Relaxed point defects in BiOK3 (C2/m)

Each is one defect in a periodic cell, named by the atoms that it adds and removes. Nearby atoms may have rearranged, and its site needn't be the most stable one. Unless it was free, the lattice is the bulk crystal's, which may come from another functional.

One interstitial H atom (Bi12HK36O12, charge -1), relaxed in r2SCAN+rVV10:
61
Lattice="10.6155 0 0.0526 5.3078 9.306 0.0263 -0.0878 0 21.0982" pbc="T T T"
H 10.62 1.663 0.098
K 3.506 3.232 0.905
K 8.891 6.08 1.04
K 8.533 0.14 1.671
Bi 6.887 9.202 1.945
K 10.671 2.848 2.615
Bi 12.368 6.239 2.743
O 2.567 1.499 2.768
Bi 6.942 3.122 2.808
K 5.387 6.425 3.042
O 7.926 7.739 3.008
K 10.231 9.299 2.957
O 5.286 9.257 3.272
K 3.556 3.303 4.323
K 8.986 5.885 4.412
K 8.759 0.004 5.238
K 7.142 9.288 5.286
K 6.885 3.319 6.293
K 12.226 5.975 6.277
O 5.293 9.295 7.343
K 10.463 2.843 7.521
K 5.167 6.428 7.54
K 10.97 9.304 7.671
O 7.987 1.525 7.811
O 13.286 7.762 7.821
Bi 3.514 3.123 7.9
Bi 8.857 6.179 7.956
Bi 14.324 9.289 8.734
K 7.456 9.296 8.856
K 6.976 3.275 9.66
K 12.254 6.013 9.662
K 3.559 3.274 11.53
K 8.894 6.016 11.569
K 8.387 0.007 12.372
Bi 1.505 0.004 12.487
Bi 6.993 3.118 13.288
Bi 12.315 6.18 13.284
O 2.55 1.535 13.387
O 7.852 7.771 13.401
K 5.372 6.441 13.645
K 10.174 9.299 13.558
K 10.681 2.868 13.718
O 15.855 9.303 13.92
K 3.649 3.333 14.894
K 8.905 5.993 14.966
K 1.768 0.05 15.969
K 14.006 9.286 15.962
K 12.15 5.89 16.821
K 6.966 3.312 16.882
O 5.23 9.28 17.94
K 5.134 6.427 18.144
K 5.592 0.003 18.244
O 13.208 7.737 18.239
O 7.939 1.499 18.444
Bi 3.542 3.133 18.364
Bi 8.788 6.248 18.508
K 10.446 2.85 18.657
Bi 14.238 9.201 19.31
K 1.985 0.155 19.538
K 12.233 6.099 20.194
K 6.967 3.24 20.284

One interstitial H atom (Bi12HK36O12, atomic moments summing to 0.4 μB), loosely relaxed in r2SCAN+rVV10:
61
Lattice="10.6155 0 0.0526 5.3078 9.306 0.0263 -0.0878 0 21.0982" pbc="T T T"
K 3.596 3.159 0.906
K 8.749 6.033 0.912
K 8.434 0.03 1.737
Bi 1.515 0.006 1.883
Bi 12.298 6.105 2.686
Bi 6.975 3.097 2.786
O 2.57 1.504 2.855
O 7.862 7.772 2.851
K 5.406 6.439 2.999
K 10.156 9.303 2.985
K 10.67 2.803 3.093
O 15.857 9.283 3.322
H 13.383 7.043 3.906
K 3.662 3.287 4.351
K 8.868 5.944 4.368
K 8.774 0.088 5.347
K 7.116 9.293 5.33
K 6.911 3.342 6.303
K 12.229 5.991 6.28
O -0.007 0.015 7.354
K 5.172 6.441 7.588
K 5.655 0.031 7.696
K 10.466 2.883 7.689
O 7.995 1.543 7.829
O 13.288 7.79 7.798
Bi 3.505 3.153 7.862
Bi 8.87 6.22 7.882
K 2.176 0.012 8.832
Bi 14.318 9.298 8.757
K 6.953 3.292 9.658
K 12.27 6.048 9.661
K 3.559 3.287 11.512
K 8.878 6.035 11.534
Bi 1.503 0.008 12.447
K 8.371 0.016 12.35
Bi 6.982 3.124 13.249
O 2.543 1.539 13.35
Bi 12.314 6.186 13.258
O 7.844 7.779 13.375
K 10.174 9.305 13.517
K 10.671 2.883 13.614
K 5.367 6.44 13.579
O 10.543 0.004 13.847
K 3.623 3.331 14.882
K 8.914 5.984 14.909
K 1.795 0.029 15.856
K 8.721 0.001 15.866
K 6.925 3.326 16.802
K 12.21 5.986 16.767
O 5.28 9.304 17.877
K 5.18 6.431 18.129
K 5.639 0.004 18.188
O 7.975 1.506 18.319
K 10.464 2.867 18.268
O 13.272 7.767 18.313
Bi 3.553 3.134 18.367
Bi 8.857 6.217 18.42
Bi 14.313 9.28 19.273
K 2.106 0.034 19.397
K 12.267 6.004 20.104
K 6.995 3.241 20.184

One interstitial H atom (Bi24HK72O24, charge +1), relaxed in r2SCAN+rVV10:
121
Lattice="5.2638 9.306 10.5754 5.2638 -9.306 10.5754 21.231 0 0.1052" pbc="T T T"
K 8.405 0.007 1.783
Bi 1.538 -0.043 1.936
K 19.035 -0.012 1.851
Bi 12.165 0.009 1.954
O 2.565 1.503 2.838
O 2.574 -1.57 2.85
O 13.196 -1.526 2.858
O 13.204 1.537 2.865
K 4.905 -0.058 2.968
K 15.523 0.001 2.991
O 10.579 0.01 3.293
K 21.309 2.749 3.326
O 21.193 -0.039 3.394
K 3.644 -3.373 4.371
K 14.246 -3.321 4.397
K 3.693 3.25 4.357
K 14.267 3.33 4.395
K 8.752 0.001 5.298
K 19.339 -0.068 5.396
K 12.442 0.013 5.356
K 23.052 -0.064 5.454
K 6.924 -3.321 6.234
K 17.514 -3.34 6.336
K 6.941 3.335 6.282
K 17.529 3.305 6.341
O 10.602 0.004 7.364
O 21.214 -0.022 7.446
K 5.165 -6.436 7.634
K 15.761 -6.437 7.64
K 10.489 -2.864 7.572
K 10.475 2.872 7.609
K 5.178 6.439 7.603
K 15.762 6.439 7.644
K 21.077 -2.889 7.705
K 5.663 0.016 7.656
K 16.266 -0.013 7.748
K 21.066 2.855 7.722
O 7.986 -1.532 7.782
O 7.988 1.532 7.813
Bi 8.818 -6.167 7.93
Bi 14.138 -3.124 7.933
O 18.597 -1.551 7.863
O 18.596 1.513 7.874
Bi 14.143 3.122 7.93
Bi 8.826 6.182 7.919
Bi 19.461 6.187 7.943
Bi 19.444 -6.197 7.959
Bi 24.777 -3.116 8.02
Bi 24.742 3.14 7.961
Bi 9.023 -0.007 8.705
Bi 19.625 -0.022 8.784
K 12.774 0.005 8.88
K 23.39 0.02 8.942
K 6.993 -3.286 9.554
K 22.871 -6.065 9.733
K 12.283 -6.007 9.667
K 17.569 -3.291 9.705
K 6.953 3.273 9.654
K 17.552 3.266 9.708
K 12.251 6.034 9.673
K 22.879 6.049 9.728
K 8.953 -6.165 11.531
K 19.486 -6.026 11.598
K 14.197 -3.271 11.57
K 24.625 -3.273 11.603
K 14.165 3.276 11.576
K 24.765 3.29 11.618
K 8.87 6.001 11.562
K 19.479 6.029 11.594
K 8.371 -0.006 12.327
K 18.944 0.009 12.393
Bi 12.105 -0.011 12.516
Bi 22.694 0.016 12.557
Bi 6.933 -3.211 13.19
Bi 12.288 -6.189 13.316
Bi 17.601 -3.124 13.34
Bi 6.981 3.068 13.319
Bi 17.587 3.131 13.343
Bi 12.296 6.18 13.305
Bi 22.96 -6.168 13.364
O 13.142 -1.543 13.423
O 13.124 1.523 13.437
Bi 22.915 6.182 13.369
O 23.74 -1.518 13.459
K 15.465 0.002 13.537
O 23.736 1.545 13.464
K 15.974 -6.434 13.633
K 10.728 -2.897 13.631
K 26.023 0.048 13.634
K 10.674 2.873 13.607
K 15.971 6.443 13.619
K 21.225 -2.849 13.68
K 21.247 2.888 13.673
K 26.583 6.393 13.714
O 10.51 -0.046 13.852
O 21.121 0.011 13.905
H 7.994 -2.292 14.417
K 14.238 -3.326 14.955
K 24.722 -3.324 15.02
K 14.211 3.324 14.955
K 24.801 3.339 15.006
K 12.391 -0.005 15.925
K 19.277 0.01 15.913
K 8.722 0.112 15.896
K 22.966 0.032 15.97
K 17.485 -3.332 16.88
K 28.088 -3.345 16.941
K 17.476 3.333 16.876
K 28.087 3.336 16.949
O 10.559 0.009 17.941
O 21.15 0.002 17.968
K 16.214 0.001 18.278
O 18.536 -1.529 18.404
O 29.169 -1.53 18.406
K 26.826 0.007 18.35
O 18.535 1.536 18.402
O 29.174 1.531 18.463
Bi 19.568 0.004 19.311
K 12.727 -0.007 19.449
Bi 30.19 -0.018 19.366
K 23.322 -0.009 19.478
